Relaxed structures: Pbcm CaNb2O4(011) on Cmcm TlI(010)

1 cell of CaNb2O4(011) on 3 of TlI(010), with [100] along [001]; the film is strained by +4.1% and +3.3% in the plane and −2.8% along its normal. The learned potential PET-MAD placed the film on the substrate, for up to three pairs of terminations. DFT then relaxed up to 6 Å on each side of the interface, with the rest of the substrate held and the rest of the film rigid, and the same atoms of each slab alone.

The interface (18 Ca, 18 I, 36 Nb, 72 O and 18 Tl atoms), relaxed in r2SCAN+rVV10:
162
Lattice="0 5.2152 0 -13.7779 0 0 0 0 56" pbc="T T F"
Tl -11.484 3.899 7.541
Tl -6.891 3.899 7.541
Tl -2.299 3.899 7.541
I -9.191 1.3 7.899
I -4.598 1.3 7.899
I -0.006 1.3 7.899
I -11.475 3.916 10.851
I -6.882 3.916 10.851
I -2.289 3.916 10.851
Tl -9.184 1.306 11.214
Tl -4.592 1.306 11.214
Tl 0.001 1.306 11.214
Tl -9.185 3.911 13.952
Tl -4.593 3.911 13.952
Tl 0 3.911 13.952
I -11.482 1.304 14.351
I -6.889 1.304 14.351
I -2.296 1.304 14.351
I -9.185 3.911 17.273
I -4.593 3.911 17.273
I 0 3.911 17.273
Tl -11.482 1.304 17.672
Tl -6.889 1.304 17.672
Tl -2.296 1.304 17.672
Tl -11.478 3.934 20.294
Tl -6.883 3.948 20.289
Tl -2.371 3.937 20.385
I -0.028 1.323 20.749
I -9.192 1.361 20.715
I -4.605 1.365 20.883
I -11.452 4.014 23.639
I -6.989 4.072 23.574
I -2.534 4.349 23.882
Tl -0.074 1.504 24.028
Tl -9.128 1.486 24.153
Tl -4.936 1.299 24.439
Nb -0.047 3.973 25.666
O -1.27 2.491 26.338
O -8.284 2.596 26.415
O -5.317 4.762 26.505
O -12.218 5.005 26.506
Ca -10.015 3.96 26.843
Nb -13.351 1.526 26.997
Nb -6.64 3.294 27.043
Ca -3.103 3.795 26.951
O -4.8 2.267 27.521
O -0.815 4.981 27.491
O -11.554 2.433 27.662
O -7.614 4.869 27.74
Nb -5.749 0.488 28.253
Nb -12.74 4.113 28.288
O -6.897 2.201 28.829
O -0.04 2.337 28.878
O -3.908 4.869 28.913
O -10.811 4.98 28.872
Ca -1.572 0.737 29.484
Ca -8.64 0.78 29.471
Nb -11.967 1.513 29.52
Nb -5.09 3.114 29.503
O -3.268 2.23 30.147
O -6.239 4.877 30.137
O -10.126 2.362 30.164
O -13.158 4.988 30.18
Nb -4.41 0.542 30.795
Nb -11.232 4.106 30.765
O -5.521 2.291 31.384
O -12.369 2.409 31.369
O -2.497 4.877 31.421
O -9.364 4.967 31.466
Nb -3.691 3.142 32.047
Nb -10.575 1.513 32.054
Ca -7.089 3.877 32.051
Ca -0.296 3.88 32.053
O -11.787 4.975 32.639
O -1.855 2.292 32.709
O -8.77 2.403 32.742
O -4.888 4.889 32.675
Nb -2.987 0.55 33.302
Nb -9.945 4.106 33.343
O -4.163 2.25 33.904
O -11.077 2.36 33.936
O -1.144 4.894 34.007
O -8.044 4.98 33.97
Ca -12.637 0.762 34.599
Ca -5.848 0.77 34.597
Nb -9.24 1.511 34.598
Nb -2.355 3.141 34.591
O -3.566 4.899 35.178
O -10.438 4.99 35.227
O -0.56 2.243 35.276
O -7.409 2.364 35.259
Nb -1.729 0.553 35.88
Nb -8.528 4.1 35.853
O -2.846 2.291 36.472
O -9.694 2.409 36.457
O -13.6 4.877 36.509
O -6.689 4.967 36.554
Nb -7.9 1.513 37.142
Nb -1.016 3.142 37.135
Ca -11.399 3.88 37.141
Ca -4.415 3.877 37.138
O -9.113 4.975 37.727
O -12.958 2.292 37.797
O -6.095 2.403 37.83
O -2.213 4.889 37.763
Nb -0.312 0.55 38.39
Nb -7.27 4.106 38.431
O -1.488 2.25 38.992
O -8.402 2.36 39.024
O -12.247 4.894 39.095
O -5.37 4.98 39.058
Ca -9.963 0.762 39.687
Ca -3.173 0.77 39.685
Nb -6.566 1.511 39.686
Nb -13.459 3.141 39.678
O -4.735 2.364 40.347
O -0.891 4.899 40.266
O -7.763 4.99 40.315
O -11.663 2.243 40.364
Nb -5.853 4.1 40.941
Nb -12.832 0.553 40.968
O -7.02 2.409 41.545
O -0.172 2.291 41.56
O -10.925 4.877 41.597
O -4.014 4.967 41.642
Nb -5.225 1.513 42.23
Nb -12.119 3.142 42.223
Ca -8.724 3.88 42.229
Ca -1.74 3.877 42.226
O -6.438 4.975 42.815
O -10.283 2.292 42.885
O -3.42 2.403 42.918
O -13.316 4.889 42.851
Nb -11.388 0.548 43.481
Nb -4.568 4.11 43.522
O -12.539 2.243 44.124
O -5.67 2.385 44.132
O -9.541 4.893 44.131
O -2.646 5.015 44.115
Ca -7.172 0.772 44.752
Ca -0.448 0.763 44.76
Nb -3.83 1.539 44.773
Nb -10.702 3.122 44.762
O -8.871 2.191 45.446
O -1.968 2.401 45.433
O -11.887 4.878 45.381
O -4.977 5.012 45.427
Nb -10.026 0.475 46.012
Nb -3.071 4.145 46.003
O -8.11 4.858 46.49
O -10.959 2.257 46.747
O -4.225 2.453 46.651
O -1.209 5.014 46.77
Nb -9.145 3.294 47.199
Nb -2.425 1.58 47.313
Ca -12.556 3.829 47.328
Ca -5.894 4.009 47.395
O -10.407 4.684 47.811
O -3.52 5.027 47.933
O -0.617 2.559 48.083
O -7.593 2.755 48.057
Nb -1.88 3.951 48.473

The strained slab of Pbcm CaNb2O4(011) alone (18 Ca, 36 Nb and 72 O atoms), relaxed in r2SCAN+rVV10:
126
Lattice="0 5.2152 0 -13.7779 0 0 0 0 35.84" pbc="T T F"
Nb -0.081 4.101 6.556
O -8.177 2.857 6.887
O -1.355 2.764 6.964
O -5.391 4.763 7.244
O -12.157 5.082 7.2
Ca -9.908 4.056 7.624
Nb -13.301 1.627 7.725
Ca -3.277 3.87 7.708
Nb -6.661 3.331 7.837
O -4.807 2.316 8.305
O -0.705 5.121 8.303
O -11.519 2.517 8.408
O -7.666 4.9 8.571
Nb -5.775 0.538 9.022
Nb -12.679 4.209 9.056
O -6.924 2.263 9.616
O -0.018 2.43 9.622
O -3.904 4.925 9.669
O -10.777 5.058 9.652
Ca -8.601 0.822 10.307
Ca -1.541 0.831 10.281
Nb -11.944 1.591 10.284
Nb -5.089 3.175 10.289
O -3.257 2.287 10.922
O -10.111 2.426 10.941
O -6.24 4.941 10.93
O -13.126 5.067 10.942
Nb -11.214 4.171 11.543
Nb -4.403 0.6 11.564
O -12.357 2.468 12.145
O -5.509 2.35 12.161
O -2.485 4.936 12.197
O -9.352 5.026 12.242
Nb -10.563 1.572 12.831
Nb -3.679 3.201 12.823
Ca -7.077 3.936 12.827
Ca -0.284 3.939 12.829
O -11.775 5.034 13.415
O -1.843 2.352 13.486
O -8.758 2.462 13.518
O -4.876 4.948 13.451
Nb -2.975 0.609 14.078
Nb -9.933 4.165 14.12
O -4.151 2.309 14.68
O -11.065 2.419 14.712
O -8.033 5.039 14.746
O -1.132 4.953 14.783
Ca -12.625 0.821 15.376
Ca -5.836 0.829 15.374
Nb -9.228 1.57 15.374
Nb -2.343 3.2 15.367
O -7.397 2.423 16.035
O -10.426 5.05 16.003
O -3.554 4.958 15.954
O -0.548 2.302 16.052
Nb -8.516 4.159 16.629
Nb -1.717 0.612 16.657
O -2.834 2.35 17.248
O -9.682 2.468 17.233
O -13.588 4.936 17.285
O -6.677 5.026 17.33
Nb -7.888 1.572 17.918
Nb -1.004 3.201 17.911
Ca -11.387 3.939 17.917
Ca -4.403 3.936 17.915
O -2.201 4.948 18.539
O -9.101 5.034 18.503
O -12.946 2.352 18.574
O -6.083 2.462 18.606
Nb -0.3 0.609 19.166
Nb -7.258 4.165 19.207
O -1.476 2.309 19.768
O -8.39 2.419 19.8
O -5.358 5.039 19.834
O -12.235 4.953 19.871
Ca -9.95 0.821 20.463
Ca -3.161 0.829 20.462
Nb -6.553 1.57 20.462
Nb -13.446 3.2 20.455
O -0.879 4.958 21.042
O -11.651 2.302 21.14
O -4.723 2.423 21.123
O -7.751 5.05 21.091
Nb -12.82 0.612 21.745
Nb -5.841 4.159 21.717
O -0.16 2.35 22.336
O -7.008 2.468 22.321
O -10.913 4.936 22.373
O -4.002 5.026 22.418
Nb -5.213 1.572 23.006
Nb -12.107 3.201 22.999
Ca -8.712 3.939 23.005
Ca -1.728 3.936 23.003
O -13.304 4.948 23.627
O -6.426 5.034 23.591
O -10.271 2.352 23.662
O -3.408 2.462 23.694
Nb -11.376 0.607 24.257
Nb -4.556 4.169 24.299
O -12.527 2.302 24.901
O -5.658 2.444 24.908
O -9.529 4.952 24.907
O -2.634 5.074 24.891
Ca -7.16 0.831 25.528
Ca -0.436 0.822 25.536
Nb -3.818 1.598 25.549
Nb -10.69 3.181 25.538
O -8.859 2.25 26.222
O -1.956 2.46 26.209
O -11.875 4.938 26.157
O -4.965 5.071 26.204
Nb -10.014 0.535 26.788
Nb -3.059 4.204 26.779
O -8.098 4.917 27.266
O -4.213 2.512 27.427
O -10.947 2.316 27.523
O -1.197 5.073 27.546
Nb -9.133 3.353 27.975
Nb -2.413 1.639 28.089
Ca -12.544 3.889 28.104
Ca -5.882 4.069 28.172
O -10.395 4.743 28.587
O -3.508 5.086 28.709
O -7.581 2.814 28.834
O -0.605 2.618 28.86
Nb -1.868 4.01 29.249

The interface (18 Ca, 18 I, 36 Nb, 72 O and 18 Tl atoms), relaxed in r2SCAN+rVV10:
162
Lattice="0 5.2152 0 -13.7779 0 0 0 0 56" pbc="T T F"
Tl -11.484 3.899 7.533
Tl -6.891 3.899 7.533
Tl -2.299 3.899 7.533
I -9.191 1.3 7.891
I -4.598 1.3 7.891
I -0.006 1.3 7.891
I -11.475 3.916 10.843
I -6.882 3.916 10.843
I -2.289 3.916 10.843
Tl -9.184 1.306 11.206
Tl -4.592 1.306 11.206
Tl 0.001 1.306 11.206
Tl -9.185 3.911 13.944
Tl -4.593 3.911 13.944
Tl 0 3.911 13.944
I -11.482 1.304 14.343
I -6.889 1.304 14.343
I -2.296 1.304 14.343
I -9.185 3.911 17.265
I -4.593 3.911 17.265
I 0 3.911 17.265
Tl -11.482 1.304 17.664
Tl -6.889 1.304 17.664
Tl -2.296 1.304 17.664
Tl -11.457 3.953 20.016
Tl -2.244 3.945 20.493
I -13.77 1.33 20.649
Tl -6.953 3.955 20.586
I -9.157 1.33 20.732
I -4.579 1.342 20.887
I -11.178 3.825 23.203
Tl -13.233 1.56 24.037
I -1.76 3.931 24.199
Tl -4.597 1.878 24.327
I -6.878 4.195 24.431
Tl -9.934 0.936 24.796
Nb -12.797 4.388 25.749
O -11.027 3.348 26.383
O -0.148 0.7 26.525
O -4.155 3.524 26.537
O -6.045 1.549 26.679
Ca -1.739 2.288 26.92
Nb -12.124 1.663 27.008
Ca -8.273 2.455 27.091
Nb -5.287 5.04 27.064
O -10.215 0.842 27.602
O -3.555 0.888 27.569
O -13.286 3.403 27.582
O -6.492 3.745 27.889
Nb -4.695 2.556 28.238
Nb -11.342 4.257 28.199
O -2.685 3.419 28.832
O -12.469 0.74 28.876
O -9.498 3.374 28.877
O -5.624 0.813 29.007
Ca -0.389 4.474 29.448
Nb -10.666 1.629 29.483
Nb -3.787 5.17 29.502
Ca -7.104 4.612 29.834
O -8.867 0.732 30.147
O -1.95 0.813 30.102
O -11.861 3.381 30.095
O -4.932 3.425 30.16
Nb -3.045 2.554 30.728
Nb -10.019 4.228 30.762
O -4.183 0.862 31.347
O -11.113 0.744 31.362
O -8.089 3.33 31.399
O -1.178 3.42 31.443
Nb -9.283 1.595 32.025
Ca -12.681 2.33 32.028
Ca -5.888 2.333 32.03
Nb -2.389 5.181 32.032
O -3.601 3.428 32.617
O -7.447 0.745 32.687
O -0.584 0.856 32.719
O -10.48 3.341 32.653
Nb -1.759 2.559 33.321
Nb -8.579 4.218 33.28
O -9.755 0.703 33.882
O -2.891 0.813 33.914
O -13.636 3.433 33.948
O -6.736 3.346 33.985
Nb -7.947 1.594 34.568
Ca -11.44 4.438 34.575
Ca -4.451 4.43 34.577
Nb -1.054 5.179 34.576
O -13.001 0.817 35.237
O -9.158 3.352 35.156
O -2.252 3.443 35.204
O -6.152 0.696 35.254
Nb -0.342 2.553 35.83
Nb -7.321 4.221 35.858
O -8.438 0.744 36.45
O -1.508 0.862 36.435
O -5.414 3.33 36.487
O -12.281 3.42 36.531
Nb -6.608 1.595 37.112
Ca -10.006 2.33 37.116
Ca -3.213 2.333 37.118
Nb -13.492 5.181 37.12
O -7.805 3.341 37.741
O -0.927 3.428 37.705
O -4.772 0.745 37.775
O -11.687 0.856 37.807
Nb -12.862 2.559 38.409
Nb -5.904 4.218 38.368
O -7.08 0.703 38.97
O -0.216 0.813 39.002
O -10.962 3.433 39.035
O -4.061 3.346 39.073
Nb -5.272 1.594 39.656
Ca -8.765 4.438 39.663
Ca -1.777 4.43 39.665
Nb -12.157 5.179 39.664
O -6.483 3.352 40.244
O -3.477 0.696 40.342
O -10.326 0.817 40.325
O -13.355 3.443 40.292
Nb -11.445 2.553 40.918
Nb -4.646 4.221 40.946
O -5.764 0.744 41.538
O -12.611 0.862 41.523
O -2.74 3.33 41.575
O -9.606 3.42 41.619
Nb -3.933 1.595 42.2
Ca -7.332 2.33 42.204
Ca -0.538 2.333 42.206
Nb -10.817 5.181 42.208
O -5.13 3.341 42.829
O -12.03 3.428 42.792
O -2.097 0.745 42.863
O -9.012 0.856 42.895
Nb -10.163 2.556 43.498
Nb -3.19 4.226 43.474
O -8.253 3.47 44.038
O -4.345 0.729 44.121
O -11.253 0.828 44.133
O -1.335 3.367 44.127
Ca -6.077 4.503 44.566
Nb -2.514 1.615 44.742
Ca -12.757 4.441 44.724
Nb -9.397 5.196 44.75
O -0.678 0.709 45.328
O -7.523 0.867 45.365
O -3.68 3.347 45.384
O -10.55 3.445 45.409
Nb -8.608 2.606 45.918
Nb -1.814 4.215 46.027
O -6.762 3.43 46.44
O -13.598 3.386 46.605
O -2.868 0.8 46.674
O -9.607 0.896 46.72
Ca -4.96 2.023 46.987
Nb -0.983 1.603 47.174
Nb -7.925 4.986 47.212
Ca -11.307 2.409 47.396
O -9.051 3.465 47.76
O -6.391 0.566 47.904
O -12.924 0.826 47.964
O -1.899 3.304 47.994
Nb -0.281 4.492 48.312

The strained slab of Pbcm CaNb2O4(011) alone (18 Ca, 36 Nb and 72 O atoms), relaxed in r2SCAN+rVV10:
126
Lattice="0 5.2152 0 -13.7779 0 0 0 0 35.84" pbc="T T F"
Nb -12.821 4.563 6.717
O -6.638 0.821 7.055
O -11.069 3.484 7.122
O -0.14 0.795 7.281
O -4.024 3.605 7.316
Ca -1.696 2.483 7.692
Nb -12.029 1.792 7.845
Nb -5.169 5.189 7.824
Ca -8.14 2.23 7.962
O -3.417 1.048 8.328
O -10.159 0.981 8.364
O -13.166 3.497 8.497
O -6.281 3.628 8.59
Nb -11.244 4.377 9.019
Nb -4.453 2.749 9.097
O -12.37 0.879 9.699
O -5.537 0.978 9.671
O -9.376 3.504 9.669
O -2.499 3.584 9.651
Nb -3.658 0.126 10.296
Nb -10.548 1.774 10.293
Ca -0.288 4.612 10.305
Ca -6.997 4.647 10.467
O -8.727 0.871 10.932
O -1.811 0.974 10.926
O -11.718 3.525 10.919
O -4.805 3.608 11.002
Nb -2.907 2.714 11.549
Nb -9.878 4.379 11.567
O -10.978 0.904 12.171
O -4.048 1.022 12.155
O -7.954 3.491 12.207
O -1.043 3.581 12.252
Nb -2.254 0.127 12.841
Nb -9.148 1.756 12.833
Ca -12.546 2.49 12.837
Ca -5.753 2.493 12.839
O -3.466 3.589 13.425
O -7.312 0.906 13.496
O -0.449 1.017 13.528
O -10.345 3.502 13.462
Nb -1.624 2.719 14.13
Nb -8.444 4.379 14.088
O -9.62 0.863 14.69
O -2.756 0.974 14.722
O -6.601 3.507 14.793
O -13.501 3.594 14.756
Nb -0.919 0.125 15.384
Nb -7.812 1.755 15.377
Ca -11.305 4.599 15.384
Ca -4.316 4.591 15.386
O -12.866 0.977 16.046
O -9.023 3.513 15.964
O -2.117 3.604 16.013
O -6.017 0.856 16.062
Nb -0.207 2.713 16.639
Nb -7.186 4.382 16.667
O -1.373 1.022 17.243
O -8.303 0.904 17.259
O -5.279 3.491 17.295
O -12.146 3.581 17.34
Nb -13.357 0.127 17.928
Nb -6.473 1.756 17.921
Ca -9.871 2.49 17.925
Ca -3.078 2.493 17.927
O -7.67 3.502 18.549
O -0.792 3.589 18.513
O -4.637 0.906 18.584
O -11.552 1.017 18.616
Nb -12.727 2.719 19.218
Nb -5.769 4.379 19.176
O -6.945 0.863 19.778
O -0.081 0.974 19.81
O -10.827 3.594 19.844
O -3.926 3.507 19.881
Nb -12.022 0.125 20.472
Nb -5.138 1.755 20.465
Ca -8.63 4.599 20.472
Ca -1.642 4.591 20.474
O -10.191 0.977 21.134
O -6.348 3.513 21.052
O -13.22 3.604 21.101
O -3.342 0.856 21.151
Nb -11.31 2.713 21.727
Nb -4.511 4.382 21.755
O -5.629 0.904 22.347
O -12.476 1.022 22.331
O -2.604 3.491 22.383
O -9.471 3.581 22.428
Nb -10.682 0.127 23.017
Nb -3.798 1.756 23.009
Ca -7.197 2.49 23.013
Ca -0.403 2.493 23.015
O -4.995 3.502 23.637
O -11.895 3.589 23.601
O -1.962 0.906 23.672
O -8.877 1.017 23.704
Nb -10.028 2.717 24.306
Nb -3.055 4.387 24.283
O -8.118 3.631 24.846
O -4.21 0.89 24.93
O -11.118 0.988 24.942
O -1.2 3.528 24.935
Ca -5.942 4.664 25.375
Ca -12.622 4.602 25.532
Nb -9.262 0.141 25.559
Nb -2.379 1.776 25.551
O -0.543 0.87 26.137
O -7.388 1.028 26.174
O -3.545 3.507 26.193
O -10.415 3.605 26.218
Nb -8.473 2.767 26.727
Nb -1.679 4.376 26.836
O -6.627 3.591 27.248
O -13.463 3.546 27.414
O -2.733 0.961 27.483
O -9.472 1.057 27.529
Ca -4.825 2.184 27.795
Nb -0.848 1.763 27.983
Nb -7.79 5.146 28.021
Ca -11.172 2.57 28.204
O -8.916 3.625 28.569
O -6.256 0.727 28.713
O -12.789 0.987 28.773
O -1.764 3.465 28.803
Nb -0.146 4.652 29.121
